Relaxed point defects in LaSbOSe2 (P21/m)

Each is one defect in a periodic cell, named by the atoms that it adds and removes. Nearby atoms may have rearranged, and its site needn't be the most stable one. Unless it was free, the lattice is the bulk crystal's, which may come from another functional.

O in place of one Sb atom (La16O17Sb15Se32, charge -1), loosely relaxed in r2SCAN+rVV10:
80
Lattice="8.2938 -8.136 -0.0058 8.2938 8.136 -0.0058 -0.267 0 14.4751" pbc="T T T"
O 11.394 0.996 -0.006
O 7.244 5.055 0.008
O 11.404 5.065 -0.008
La 5.179 -3.071 1.198
La 9.31 -3.085 1.168
La 1.024 0.997 1.19
La 5.159 0.995 1.176
La 9.317 0.997 1.196
La 13.471 1.001 1.197
La 5.161 5.058 1.204
La 9.329 5.068 1.196
Se 7.251 -5.102 2.742
Se 3.097 -1.028 2.743
Se 7.245 -1.028 2.721
Se 11.379 -1.036 2.729
Se 3.09 3.03 2.722
Se 7.242 3.034 2.738
Se 11.39 3.034 2.728
Se 7.247 7.103 2.756
Sb 7.317 -5.106 5.308
Sb 3.156 -1.02 5.301
Sb 7.299 -1.03 5.267
Sb 11.455 -1.03 5.276
Sb 3.156 3.047 5.275
Sb 7.306 3.045 5.286
Sb 11.454 3.042 5.274
Sb 7.338 7.143 5.3
Se 4.896 -3.033 5.61
Se 9.04 -3.027 5.608
Se 13.187 -3.034 5.592
Se 4.896 1.047 5.618
Se 9.036 1.033 5.614
Se 13.189 1.038 5.605
Se 9.051 5.116 5.636
Se 9.064 -7.095 5.687
Se 7.183 -0.994 8.842
Se 11.462 -0.987 8.832
Se 11.428 3.027 8.823
Se 3.172 3.195 8.835
Se 7.142 -4.985 8.851
Se 3.049 -0.983 8.851
Se 7.305 3.057 8.867
Sb 4.982 -3.047 9.107
Sb 8.9 -3.087 9.157
Sb 13.195 -2.985 9.18
Sb 8.998 1.032 9.178
Sb 4.8 1.061 9.169
Sb 13.242 1.078 9.172
Sb 9.165 5.203 9.227
Se 7.55 7.396 9.222
O 8.68 -7.541 9.797
Se 0.682 0.88 11.633
Se 4.934 -3.066 11.688
Se 9.053 -3.064 11.714
Se 13.209 -3.061 11.733
Se 4.912 1.016 11.719
Se 9.06 0.999 11.728
Se 13.19 1 11.728
Se 9.11 5.026 11.767
La 6.967 -5.11 13.186
La 11.132 -5.101 13.184
La 2.84 -1.054 13.2
La 15.267 -1.052 13.225
La 6.979 -1.042 13.212
La 11.126 -1.034 13.226
La 6.984 3.029 13.229
La 11.141 3.029 13.224
O 9.053 -5.13 14.388
O 11.119 -3.084 14.448
O 4.91 -1.035 14.441
O 9.053 -1.038 14.446
O 2.813 0.997 14.415
O 4.895 3.032 14.441
O 13.209 3.03 14.446
O 9.058 7.1 14.447
O 6.979 -3.075 14.455
O 13.194 -1.042 14.462
O 6.975 1 14.463
O 15.274 0.991 14.455
O 9.058 3.032 14.453

O in place of one Sb atom (La16O17Sb15Se32, charge -3), loosely relaxed in r2SCAN+rVV10:
80
Lattice="8.2938 -8.136 -0.0058 8.2938 8.136 -0.0058 -0.267 0 14.4751" pbc="T T T"
O 9.327 -5.038 0.045
O 11.395 -3.036 -0.009
O 15.522 1.031 0.032
O 9.331 7.104 0.014
O 3.135 1.029 0.055
La 5.184 -3.032 1.156
La 9.326 -3.032 1.203
La 1.026 1.026 1.17
La 5.184 1.033 1.189
La 9.331 1.039 1.174
La 13.481 1.035 1.184
La 5.188 5.104 1.154
La 9.328 5.108 1.186
Se 7.26 -0.995 2.747
Se 11.404 -0.998 2.736
Se 7.261 3.064 2.739
Se 11.406 3.065 2.745
Se 7.248 -5.072 2.78
Se 3.124 -1.002 2.76
Se 3.114 3.072 2.764
Se 7.255 7.13 2.756
Sb 7.347 -5.103 5.339
Sb 3.19 -1.011 5.315
Sb 7.326 -1.023 5.297
Sb 11.491 -1.023 5.281
Sb 11.494 3.042 5.297
Sb 3.184 3.065 5.316
Sb 7.339 3.059 5.288
Sb 7.353 7.13 5.318
Se 4.94 -3.038 5.619
Se 9.073 -3.021 5.624
Se 13.229 -3.019 5.606
Se 9.07 1.043 5.617
Se 13.238 1.028 5.6
Se 4.932 1.056 5.615
Se 9.099 5.105 5.578
Se 9.098 -7.104 5.678
Se 7.838 7.342 8.711
Se 7.221 -1.065 8.849
Se 3.129 -0.949 8.805
Se 11.456 2.869 8.827
Se 7.383 3.105 8.822
Se 3.151 3.18 8.839
Se 7.227 -5.038 8.898
Se 11.48 -1.026 8.852
Sb 5.05 -3.097 9.109
Sb 9.256 5.159 9.14
Sb 8.968 -3.144 9.175
Sb 13.353 -2.902 9.226
Sb 13.358 0.879 9.247
Sb 4.783 1.127 9.163
Sb 9.085 1.085 9.161
O 14.646 -1.034 9.766
Se 4.947 -3.039 11.688
Se 9.071 -3.012 11.74
Se 4.934 1.046 11.724
Se 9.083 1.043 11.718
Se 9.076 5.114 11.696
Se 9.076 -7.092 11.806
Se 13.188 -3.072 11.771
Se 13.165 1.052 11.785
La 15.324 -0.947 13.14
La 7.048 -5.112 13.178
La 11.075 -5.121 13.189
La 6.986 -1.012 13.209
La 11.142 -1.01 13.224
La 2.793 -0.945 13.181
La 6.984 3.076 13.213
La 11.149 3.085 13.21
O 4.919 -5.067 14.446
O 4.925 -0.994 14.434
O 13.211 -0.996 14.444
O 4.924 3.061 14.449
O 9.067 3.071 14.44
O 7.001 5.103 14.442
O 2.842 -3.028 14.451
O 6.995 -3.032 14.463
O 9.064 -0.993 14.452
O 6.998 1.035 14.456
O 11.13 1.039 14.465

O in place of one Sb atom (La16O17Sb15Se32, charge -2, atomic moments summing to 0.6 μB), loosely relaxed in r2SCAN+rVV10:
80
Lattice="8.2938 -8.136 -0.0058 8.2938 8.136 -0.0058 -0.267 0 14.4751" pbc="T T T"
O 11.402 1.016 -0.007
O 15.544 1.013 0.014
O 9.334 7.105 0.01
La 5.183 -3.052 1.173
La 9.327 -3.061 1.175
La 1.037 1.015 1.186
La 5.179 1.013 1.178
La 9.331 1.017 1.184
La 13.477 1.021 1.192
La 5.183 5.081 1.172
La 9.335 5.084 1.196
Se 7.258 -1.014 2.73
Se 11.399 -1.02 2.733
Se 3.112 3.057 2.735
Se 7.256 3.053 2.74
Se 11.402 3.055 2.746
Se 7.26 -5.08 2.753
Se 3.115 -1.009 2.753
Se 7.252 7.132 2.789
Sb 7.336 -5.088 5.308
Sb 3.18 -1.014 5.31
Sb 7.32 -1.02 5.276
Sb 11.484 -1.019 5.276
Sb 3.183 3.059 5.284
Sb 7.325 3.053 5.288
Sb 11.481 3.051 5.301
Sb 7.379 7.154 5.325
Se 4.924 -3.026 5.612
Se 9.064 -3.016 5.615
Se 13.219 -3.018 5.604
Se 9.061 1.044 5.609
Se 13.222 1.038 5.605
Se 4.925 1.061 5.617
Se 9.084 5.119 5.624
Se 9.099 -7.061 5.662
Se 3.009 -1.013 8.808
Se 7.251 -1 8.849
Se 11.515 -1.022 8.847
Se 11.393 3.079 8.838
Se 3.225 3.207 8.845
Se 7.17 -4.993 8.89
Se 7.227 2.932 8.856
Sb 4.971 -3.149 9.115
Se 8.186 7.757 9.146
Sb 8.951 -3.087 9.168
Sb 13.298 -2.961 9.185
Sb 13.389 0.886 9.239
Sb 9.035 1.036 9.177
Sb 4.832 1.115 9.167
Sb 9.254 5.245 9.17
O 14.741 -0.72 9.585
Se 9.04 -7.177 11.679
Se 4.946 -3.055 11.696
Se 13.237 -3.052 11.739
Se 9.069 -3.038 11.729
Se 4.941 1.038 11.718
Se 9.068 1.003 11.734
Se 9.094 5.072 11.721
Se 13.173 1.049 11.775
La 7.007 -5.112 13.186
La 11.119 -5.109 13.179
La 2.817 -1.003 13.192
La 6.991 -1.028 13.21
La 11.145 -1.019 13.215
La 15.306 -0.991 13.191
La 6.998 3.052 13.218
La 11.146 3.057 13.208
O 9.068 -5.087 14.443
O 11.136 -3.063 14.444
O 4.92 -1.015 14.432
O 9.067 -1.019 14.449
O 4.916 3.047 14.437
O 9.068 3.051 14.449
O 4.923 -5.088 14.453
O 6.993 -3.057 14.456
O 2.844 -3.048 14.462
O 13.213 -1.017 14.457
O 2.848 1.016 14.466
O 6.991 1.016 14.46
O 6.998 5.085 14.465

Se in place of one La atom (La15O16Sb16Se33, charge +1), loosely relaxed in r2SCAN+rVV10:
80
Lattice="8.2938 -8.136 -0.0058 8.2938 8.136 -0.0058 -0.267 0 14.4751" pbc="T T T"
O 7.298 -3.102 -0.005
O 11.367 -3.099 -0.007
O 3.073 -3.009 -0.003
O 9.335 -1.04 0.047
O 9.336 3.069 0.047
O 7.3 5.129 -0.005
O 7.249 1.014 0.058
O 11.415 1.014 0.057
Se 1.039 1.014 0.632
La 5.185 -3.056 1.235
La 5.189 5.082 1.235
La 9.331 -3.088 1.27
La 5.169 1.016 1.28
La 9.332 1.015 1.286
La 13.495 1.016 1.279
La 9.333 5.117 1.271
Se 7.249 -5.078 2.708
Se 3.127 -1.022 2.712
Se 7.254 -1.029 2.732
Se 11.407 -1.032 2.731
Se 3.122 3.058 2.712
Se 7.255 3.059 2.731
Se 11.408 3.065 2.733
Se 7.246 7.113 2.709
Sb 7.308 -5.1 5.228
Sb 3.156 -1.023 5.236
Sb 3.153 3.039 5.234
Sb 7.307 7.117 5.233
Sb 7.305 -1.031 5.289
Sb 11.465 -1.037 5.29
Sb 7.306 3.051 5.287
Sb 11.466 3.056 5.291
Se 9.041 -7.102 5.62
Se 9.041 -3.029 5.624
Se 4.891 1.037 5.635
Se 9.035 1.038 5.615
Se 13.196 1.037 5.616
Se 9.043 5.104 5.624
Se 4.898 -3.036 5.674
Se 13.188 -3.033 5.665
Se 7.256 -5.093 8.858
Se 3.118 -1.038 8.882
Se 7.273 -1.044 8.876
Se 11.421 -1.035 8.86
Se 3.119 3.022 8.871
Se 7.274 3.028 8.874
Se 11.418 3.019 8.86
Se 7.255 7.08 8.854
Sb 8.996 -7.115 9.106
Sb 9 -3.055 9.191
Sb 4.851 -3.049 9.17
Sb 13.146 -3.049 9.166
Sb 4.848 1.02 9.196
Sb 9.005 1.02 9.211
Sb 13.154 1.022 9.185
Sb 8.998 5.093 9.194
Se 9.073 -7.126 11.649
Se 4.925 -3.059 11.735
Se 13.22 -3.052 11.731
Se 9.069 -3.052 11.759
Se 4.937 1.015 11.761
Se 9.065 1.012 11.768
Se 13.203 1.01 11.75
Se 9.066 5.078 11.76
La 15.245 -1.054 13.15
La 6.951 -5.056 13.156
La 11.188 -5.055 13.153
La 2.895 -1.053 13.157
La 7.011 -1.009 13.292
La 11.124 -1.006 13.288
La 7.013 3.035 13.29
La 11.124 3.034 13.287
O 9.069 -5.357 14.423
O 0.777 -0.753 14.428
O 7.263 -7.124 14.457
O 4.961 -5.13 14.46
O 4.884 -0.983 14.464
O 13.254 -0.977 14.457
O 2.581 1.015 14.455
O 4.885 3.013 14.462

Se in place of one La atom (La15O16Sb16Se33, charge -1), loosely relaxed in r2SCAN+rVV10:
80
Lattice="8.2938 -8.136 -0.0058 8.2938 8.136 -0.0058 -0.267 0 14.4751" pbc="T T T"
O 3.119 -3.059 0.03
O 7.265 -3.069 0.004
O 11.387 -3.075 0.015
O 5.189 -1.024 0.011
O 9.333 -1.031 0.035
O 13.495 -1.003 0.002
O 7.255 1.014 0.04
O 11.41 1.013 0.047
O 9.333 3.054 0.026
O 7.242 5.074 0.016
Se 9.257 -7.041 0.258
La 5.18 -3.051 1.258
La 9.321 -3.088 1.274
La 5.145 1.018 1.263
La 9.327 1.018 1.259
La 13.506 1.019 1.268
La 5.183 5.081 1.258
La 9.325 5.127 1.269
Se 7.234 -5.072 2.732
Se 3.115 -1.015 2.725
Se 3.108 3.059 2.727
Se 7.235 7.111 2.73
Se 7.261 -1.014 2.75
Se 11.395 -1.016 2.755
Se 7.252 3.042 2.75
Se 11.404 3.047 2.76
Sb 7.312 -5.101 5.237
Sb 3.161 -1.021 5.225
Sb 3.155 3.041 5.23
Sb 7.314 7.124 5.233
Sb 7.309 -1.029 5.293
Sb 11.471 -1.034 5.301
Sb 7.308 3.047 5.29
Sb 11.474 3.051 5.305
Se 9.06 -7.098 5.596
Se 9.054 -3.024 5.632
Se 4.902 1.04 5.632
Se 9.042 1.037 5.64
Se 13.214 1.035 5.642
Se 9.058 5.102 5.612
Se 4.907 -3.043 5.695
Se 13.202 -3.026 5.686
Se 7.269 -5.097 8.837
Se 3.12 -1.042 8.841
Se 3.123 3.023 8.849
Se 7.275 3.018 8.843
Se 11.424 3.02 8.848
Se 7.268 7.085 8.828
Se 7.274 -1.042 8.853
Se 11.43 -1.04 8.851
Sb 9.016 -7.118 9.127
Sb 9.006 -3.058 9.189
Sb 13.158 -3.053 9.181
Sb 4.855 -3.047 9.181
Sb 4.856 1.018 9.182
Sb 9.012 1.016 9.204
Sb 13.166 1.019 9.193
Sb 9.006 5.089 9.181
Se 9.047 -7.117 11.678
Se 13.217 -3.053 11.731
Se 4.899 -3.037 11.733
Se 9.067 -3.045 11.736
Se 4.935 1.003 11.723
Se 13.198 1.006 11.738
Se 9.07 5.064 11.721
Se 9.068 1.004 11.751
La 6.931 -5.035 13.183
La 2.896 3.053 13.228
La 6.99 7.069 13.233
La 2.84 -1.02 13.273
La 6.991 -1.011 13.295
La 11.136 -1.02 13.301
La 7 3.042 13.288
La 11.128 3.048 13.293
O 2.93 1.043 14.438
O 9.042 7.004 14.404
O 7.014 -7.09 14.468
O 4.933 -5.101 14.466
O 9.028 -5.097 14.455
O 4.923 3.058 14.469

La in place of one O atom (La17O15Sb16Se32, charge +1), relaxed in r2SCAN+rVV10:
80
Lattice="8.2938 -8.136 -0.0058 8.2938 8.136 -0.0058 -0.267 0 14.4751" pbc="T T T"
O 11.421 -3.043 0.007
O 7.229 -7.091 0.132
O 9.476 -5.219 0.077
O 5.214 -5.061 0.076
O 7.306 -3.075 0.084
O 9.364 -1.008 0.064
O 13.485 -1.01 0.073
O 0.99 -0.941 0.142
O 5.264 -0.938 0.13
O 7.308 1.047 0.122
O 11.421 1.041 0.07
O 5.065 2.915 0.072
O 9.331 3.076 0.071
O 11.42 5.045 0.112
O 7.232 5.058 0.09
La 5.255 -3.068 1.349
La 9.378 -3.056 1.268
La 9.391 1.031 1.305
La 13.443 1.032 1.313
La 5.162 5.079 1.278
La 9.285 5.07 1.34
La 9.091 -7.08 1.512
La 5.442 1.055 1.511
Se 3.128 -0.761 2.384
Se 11.412 -1.03 2.815
Se 3.1 3.031 2.794
Se 11.398 3.127 2.844
Se 7.216 -5.03 2.862
Se 7.35 -1.05 2.851
Se 7.299 3.096 2.855
Se 7.209 7.085 2.909
Sb 3.148 -1.031 5.188
Sb 7.248 -5.04 5.431
Sb 7.33 -1.025 5.416
Sb 11.471 -1.024 5.368
Sb 3.154 3.019 5.357
Sb 7.249 2.997 5.422
Sb 11.478 3.068 5.404
Sb 7.269 7.095 5.482
Se 4.896 1.003 5.617
Se 4.953 -3.024 5.652
Se 9.052 -3.034 5.744
Se 13.2 -3.032 5.702
Se 9.053 1.049 5.729
Se 13.213 1.034 5.687
Se 9.001 -7.039 5.772
Se 8.959 5.004 5.783
Se 2.435 -1.005 7.656
Se 7.31 -1.002 8.931
Se 11.492 -1.004 8.939
Se 3.193 3.022 8.914
Se 11.542 3.062 8.905
Se 7.298 7.077 8.941
Se 7.138 -4.926 8.974
Se 7.103 2.892 8.962
Sb 8.988 -6.959 9.067
Sb 4.94 -3.034 9.095
Sb 4.899 1.036 9.109
Sb 8.948 4.943 9.054
Sb 9.026 -3.017 9.237
Sb 13.244 -2.992 9.211
Sb 13.263 1.028 9.237
Sb 9.02 1.05 9.254
La 2.813 -1.018 10.378
Se 9.064 -3.012 11.806
Se 13.261 -3.027 11.789
Se 4.859 -2.947 11.774
Se 0.881 1.001 11.818
Se 4.81 0.953 11.798
Se 9.063 1.045 11.811
Se 13.258 1.05 11.804
Se 9.13 5.139 11.769
La 11.154 -4.929 13.15
La 7.009 -5.096 13.322
La 7.017 -0.999 13.327
La 11.162 -0.969 13.282
La 15.29 -1.001 13.32
La 7.003 3.042 13.319
La 11.159 3.063 13.293
La 2.863 -1.075 13.707

La in place of one O atom (La17O15Sb16Se32, charge +3), loosely relaxed in r2SCAN+rVV10:
80
Lattice="8.2938 -8.136 -0.0058 8.2938 8.136 -0.0058 -0.267 0 14.4751" pbc="T T T"
O 11.4 -3.061 -0.007
O 5.034 2.855 0.044
O 9.452 -5.244 0.076
O 5.192 -5.082 0.098
O 7.269 -3.08 0.101
O 9.335 -1.022 0.061
O 13.466 -1.035 0.072
O 7.276 1.029 0.14
O 11.399 1.019 0.072
O 15.509 1.022 0.15
O 9.314 3.056 0.063
O 7.217 5.036 0.086
O 11.399 5.034 0.148
O 1.013 -0.941 0.2
O 5.188 -0.902 0.168
La 9.355 -3.066 1.274
La 9.375 1.006 1.321
La 13.417 1.005 1.332
La 5.134 5.061 1.273
La 5.245 -3.107 1.381
La 9.258 5.027 1.365
La 9.055 -7.083 1.548
La 5.436 1.05 1.573
Se 3.091 -0.904 2.538
Se 3.057 3.029 2.726
Se 11.392 -1.063 2.809
Se 7.323 3.11 2.848
Se 11.385 3.083 2.838
Se 7.202 -5.048 2.887
Se 7.347 -1.077 2.853
Se 7.175 7.06 2.869
Sb 3.268 -0.955 5.126
Se 5.017 1.098 5.246
Sb 3.181 3.047 5.276
Sb 7.274 -5.07 5.448
Sb 7.366 -1.045 5.418
Sb 11.467 -1.043 5.356
Sb 11.488 3.042 5.385
Sb 7.365 3.059 5.406
Sb 7.265 7.137 5.423
Se 4.942 -3.012 5.622
Se 9.02 -7.094 5.71
Se 13.201 -3.055 5.678
Se 9.091 1.049 5.719
Se 13.208 1.012 5.701
Se 9.075 5.142 5.734
Se 9.067 -3.063 5.771
Se 3.331 -0.395 7.894
Se 7.362 3.082 8.84
Se 11.269 -4.946 8.907
Se 7.16 -0.96 8.915
Se 11.421 -0.994 8.942
Se 11.52 2.956 8.921
Se 7.283 7.068 8.877
Se 7.117 -4.992 9.038
Sb 4.907 1.32 8.97
Sb 8.983 5.062 8.961
Sb 9 -7.004 9.177
Sb 4.938 -3.151 9.179
Sb 13.139 -2.974 9.222
Sb 8.918 -2.978 9.264
Sb 9.031 0.977 9.257
Sb 13.236 0.988 9.271
La 2.792 -1.148 10.497
Se 4.753 0.893 11.587
Se 9.107 5.115 11.725
Se 4.854 -2.999 11.835
Se 9.013 -3.014 11.821
Se 9.014 1.035 11.802
Se 13.247 1.02 11.827
Se 4.964 5.08 11.787
Se 0.861 0.948 11.855
La 11.121 -4.939 13.161
La 6.985 -5.114 13.347
La 11.137 -0.984 13.281
La 6.984 3.017 13.341
La 11.138 3.033 13.314
La 6.996 -1.015 13.362
La 15.27 -1.018 13.356
La 2.833 -1.107 13.753

La in place of one O atom (La17O15Sb16Se32, charge +5), loosely relaxed in r2SCAN+rVV10:
80
Lattice="8.2938 -8.136 -0.0058 8.2938 8.136 -0.0058 -0.267 0 14.4751" pbc="T T T"
O 11.388 -3.054 0.009
O 9.432 -5.243 0.076
O 5.175 -5.054 0.075
O 7.252 -3.066 0.092
O 9.325 -1.02 0.064
O 13.454 -1.023 0.069
O 11.388 1.033 0.065
O 15.494 1.035 0.146
O 5.033 2.868 0.065
O 9.3 3.07 0.072
O 7.203 5.055 0.096
O 11.399 5.061 0.15
O 1.001 -0.918 0.215
O 5.179 -0.908 0.208
O 7.265 1.032 0.152
La 9.346 -3.058 1.295
La 13.416 -3.063 1.294
La 9.366 1.012 1.336
La 13.4 1.015 1.333
La 5.238 -3.105 1.416
La 9.234 5.031 1.381
La 9.04 -7.072 1.566
La 5.434 1.067 1.595
Se 3.071 -0.905 2.593
Se 3.067 3.004 2.734
Se 7.341 -1.061 2.845
Se 11.387 -1.055 2.796
Se 11.359 3.077 2.793
Se 7.204 -5.046 2.869
Se 7.302 3.112 2.866
Se 7.172 7.066 2.872
Sb 3.231 -0.971 5.136
Sb 11.471 -1.027 5.335
Sb 11.47 3.029 5.329
Sb 3.177 3.067 5.283
Sb 7.296 -5.049 5.42
Sb 7.385 -1.032 5.399
Sb 7.334 3.034 5.415
Sb 7.233 7.116 5.416
Se 4.933 -3.024 5.486
Se 4.957 1.074 5.474
Se 9.031 -7.096 5.714
Se 9.089 -3.052 5.733
Se 13.212 -3.035 5.676
Se 13.211 1.03 5.678
Se 9.096 1.054 5.714
Se 9.039 5.123 5.764
Se 3.66 -0.969 8.144
Se 3.187 3.046 8.796
Se 11.49 3.076 8.813
Se 7.303 -5.033 8.883
Se 7.384 -1.006 8.877
Se 11.434 -1.009 8.892
Se 7.313 3.021 8.856
Sb 8.946 5.012 8.935
Se 7.292 7.122 8.871
Sb 8.953 -6.985 8.972
Sb 5.034 -3.135 9.073
Sb 5.028 1.183 9.108
Sb 13.182 -2.993 9.227
Sb 9.114 -2.967 9.271
Sb 9.115 1.007 9.286
Sb 13.182 1.025 9.255
La 2.492 -1.004 10.667
Se 9.057 -7.074 11.741
Se 4.728 -2.864 11.654
Se 4.714 0.885 11.68
Se 9.03 5.094 11.732
Se 13.227 -3.054 11.771
Se 9.005 -3.014 11.806
Se 9.011 1.043 11.81
Se 13.221 1.073 11.79
La 11.109 -4.93 13.204
La 11.124 -0.976 13.297
La 11.112 3.045 13.334
La 6.972 -5.103 13.373
La 6.992 -1 13.392
La 15.243 -1.005 13.374
La 6.963 3.029 13.367
La 2.832 -1.069 13.843

La in place of one O atom (La17O15Sb16Se32, charge +2, atomic moments summing to 0.5 μB), relaxed in r2SCAN+rVV10:
80
Lattice="8.2938 -8.136 -0.0058 8.2938 8.136 -0.0058 -0.267 0 14.4751" pbc="T T T"
O 11.421 -3.046 0.002
O 7.234 -7.096 0.138
O 9.48 -5.233 0.077
O 5.214 -5.062 0.077
O 7.306 -3.079 0.09
O 9.364 -1.012 0.065
O 13.487 -1.013 0.065
O 5.255 -0.932 0.149
O 7.307 1.047 0.126
O 11.42 1.042 0.064
O 5.066 2.902 0.064
O 9.335 3.079 0.063
O 11.42 5.047 0.125
O 7.238 5.059 0.085
O 1.006 -0.939 0.166
La 9.382 -3.059 1.27
La 9.395 1.028 1.307
La 13.439 1.025 1.313
La 5.161 5.08 1.273
La 5.263 -3.082 1.363
La 9.28 5.056 1.355
La 9.085 -7.08 1.529
La 5.45 1.059 1.523
Se 3.134 -0.806 2.454
Se 7.353 -1.051 2.849
Se 11.412 -1.038 2.81
Se 3.109 3.021 2.779
Se 11.399 3.11 2.839
Se 7.219 -5.036 2.872
Se 7.297 3.093 2.853
Se 7.193 7.08 2.889
Sb 3.155 -1.02 5.174
Sb 3.145 3.04 5.337
Sb 7.256 -5.042 5.437
Sb 7.341 -1.026 5.41
Sb 11.469 -1.023 5.36
Sb 7.27 3.003 5.413
Sb 11.476 3.056 5.393
Sb 7.256 7.103 5.454
Se 4.929 -3.01 5.636
Se 4.871 1.007 5.625
Se 8.998 -7.052 5.738
Se 9.054 -3.034 5.747
Se 13.194 -3.035 5.699
Se 9.059 1.047 5.727
Se 13.21 1.03 5.696
Se 8.967 5.02 5.717
Se 2.43 -1.08 7.767
Se 7.307 -1.011 8.922
Se 11.463 -1.005 8.942
Se 7.119 2.897 8.931
Se 3.158 3.036 8.902
Se 11.499 3.1 8.906
Se 7.251 7.104 8.915
Se 7.129 -4.953 8.985
Sb 8.936 4.987 8.98
Sb 8.979 -6.98 9.061
Sb 4.965 -3.044 9.119
Sb 4.93 1.103 9.09
Sb 9.019 -3.014 9.243
Sb 13.216 -2.983 9.214
Sb 13.225 1.05 9.246
Sb 9.03 1.035 9.258
La 2.868 -1.006 10.466
Se 9.159 5.172 11.715
Se 4.884 -2.951 11.786
Se 9.059 -3.013 11.807
Se 13.265 -3.027 11.785
Se 0.896 0.986 11.804
Se 4.846 0.972 11.763
Se 9.06 1.049 11.81
Se 13.257 1.054 11.806
La 11.154 -4.927 13.154
La 7.013 -5.101 13.33
La 7.023 -1.002 13.343
La 11.162 -0.969 13.277
La 15.295 -1 13.328
La 7.007 3.042 13.324
La 11.16 3.062 13.295
La 2.865 -1.077 13.748

La in place of one O atom (La17O15Sb16Se32, charge +4, atomic moments summing to 0.5 μB), loosely relaxed in r2SCAN+rVV10:
80
Lattice="8.2938 -8.136 -0.0058 8.2938 8.136 -0.0058 -0.267 0 14.4751" pbc="T T T"
O 11.399 -3.064 -0.005
O 9.452 -5.258 0.066
O 5.193 -5.079 0.089
O 7.271 -3.085 0.097
O 9.336 -1.027 0.062
O 13.466 -1.034 0.068
O 7.276 1.025 0.149
O 11.398 1.019 0.07
O 15.51 1.021 0.146
O 5.039 2.854 0.051
O 9.313 3.057 0.069
O 7.217 5.04 0.088
O 1.012 -0.933 0.209
O 5.194 -0.912 0.188
O 11.403 5.037 0.152
La 9.359 -3.069 1.28
La 13.427 -3.075 1.276
La 9.377 1.003 1.329
La 13.415 1.002 1.333
La 5.253 -3.116 1.396
La 9.25 5.021 1.377
La 9.051 -7.083 1.563
La 5.442 1.051 1.588
Se 3.089 -0.914 2.558
Se 3.067 3.017 2.723
Se 7.35 -1.079 2.849
Se 11.393 -1.063 2.801
Se 11.385 3.081 2.825
Se 7.204 -5.049 2.88
Se 7.317 3.108 2.855
Se 7.171 7.057 2.861
Sb 3.252 -0.959 5.127
Sb 11.469 -1.038 5.344
Se 5 1.085 5.335
Sb 3.184 3.055 5.272
Sb 7.288 -5.069 5.437
Sb 7.38 -1.04 5.407
Sb 11.48 3.034 5.367
Sb 7.357 3.054 5.411
Sb 7.256 7.126 5.409
Se 4.934 -3 5.599
Se 9.029 -7.096 5.68
Se 13.209 -3.045 5.673
Se 13.207 1.019 5.695
Se 9.099 1.057 5.719
Se 9.064 5.138 5.739
Se 9.078 -3.063 5.752
Se 3.307 -0.473 7.998
Se 11.361 -4.944 8.842
Se 7.218 -0.96 8.904
Se 11.394 -0.986 8.926
Se 11.482 2.99 8.889
Se 7.323 3.092 8.852
Se 7.295 7.124 8.862
Se 7.145 -4.977 8.985
Sb 4.914 1.298 9.018
Sb 8.964 5.064 8.974
Sb 8.968 -6.987 9.078
Sb 4.968 -3.178 9.116
Sb 13.146 -2.954 9.228
Sb 8.96 -2.952 9.262
Sb 9.035 1.001 9.27
Sb 13.189 0.998 9.266
La 2.761 -1.159 10.609
Se 4.749 0.887 11.624
Se 9.079 5.101 11.735
Se 13.25 -3.056 11.779
Se 4.854 -3 11.775
Se 9.013 -3.023 11.811
Se 0.869 0.944 11.768
Se 9.012 1.038 11.806
Se 13.241 1.031 11.812
La 11.126 -4.942 13.177
La 11.136 -0.986 13.284
La 11.134 3.03 13.326
La 6.988 -5.118 13.356
La 7.003 -1.015 13.376
La 15.263 -1.018 13.364
La 6.98 3.014 13.354
La 2.837 -1.094 13.815

La in place of one Se atom (La17O16Sb16Se31, charge +1), loosely relaxed in r2SCAN+rVV10:
80
Lattice="8.2938 -8.136 -0.0058 8.2938 8.136 -0.0058 -0.267 0 14.4751" pbc="T T T"
O 7.237 -3.041 0.006
O 11.4 -3.035 0.004
O 3.103 1.015 0.008
O 7.239 1.017 -0.005
O 11.398 1.018 -0.005
O 7.237 5.075 0.006
O 11.4 5.071 0.003
La 9.302 -7.119 1.197
La 9.311 -3.041 1.22
La 5.18 1.016 1.223
La 9.317 1.018 1.219
La 13.471 1.02 1.228
La 5.179 5.094 1.25
La 9.312 5.077 1.22
La 5.179 -3.057 1.251
Se 7.307 -5.115 2.724
Se 11.372 -5.066 2.684
Se 3.074 -1.031 2.696
Se 7.24 -1.001 2.736
Se 11.392 -1.001 2.717
Se 7.23 3.033 2.739
Se 11.391 3.042 2.719
Se 7.302 7.157 2.713
Sb 11.553 -4.769 5.176
Sb 3.233 -1.334 5.194
Sb 11.545 -0.957 5.249
Sb 7.463 -5.117 5.269
Sb 7.282 -0.999 5.276
Sb 7.265 3.02 5.281
Sb 11.538 2.976 5.252
Sb 7.463 7.15 5.252
Se 5.212 -3.302 5.532
Se 13.522 -2.742 5.532
Se 9.031 -2.985 5.626
Se 9.041 1.044 5.62
Se 13.29 1.023 5.593
Se 9.012 5.035 5.638
Se 4.659 1.016 5.68
La 1.672 1.008 6.565
Se 7.214 -5.084 8.815
Se 3.039 -0.974 8.847
Se 7.235 -1.024 8.816
Se 11.368 -1.048 8.789
Se 3.028 2.958 8.843
Se 7.229 3.025 8.825
Se 11.368 3.056 8.788
Se 7.207 7.075 8.826
Sb 4.827 -3.047 9.144
Sb 13.117 -3.038 9.136
Sb 8.997 -2.995 9.192
Sb 4.858 1.02 9.211
Sb 8.979 1.026 9.181
Sb 13.077 1.027 9.164
Sb 8.991 5.048 9.195
Sb 8.777 -7.123 9.475
Se 9.046 -3.071 11.718
Se 13.176 -3.063 11.663
Se 4.889 -3.043 11.67
Se 4.891 1.016 11.733
Se 9.054 1.017 11.713
Se 13.217 1.02 11.692
Se 9.046 5.097 11.72
Se 9.038 -7.122 11.899
La 6.958 -5.062 13.276
La 11.147 -5.06 13.286
La 2.853 -1.043 13.283
La 6.982 -1.015 13.251
La 11.128 -1.01 13.253
La 15.251 -1.039 13.268
La 6.981 3.048 13.252
La 11.128 3.046 13.254
O 9.051 -5.07 14.447
O 9.051 7.105 14.445
O 4.912 -1.026 14.467
O 9.052 -1.01 14.452
O 13.201 -1.018 14.461
O 15.263 1.018 14.457
O 9.052 3.047 14.453
O 4.913 3.06 14.469
O 13.201 3.056 14.463
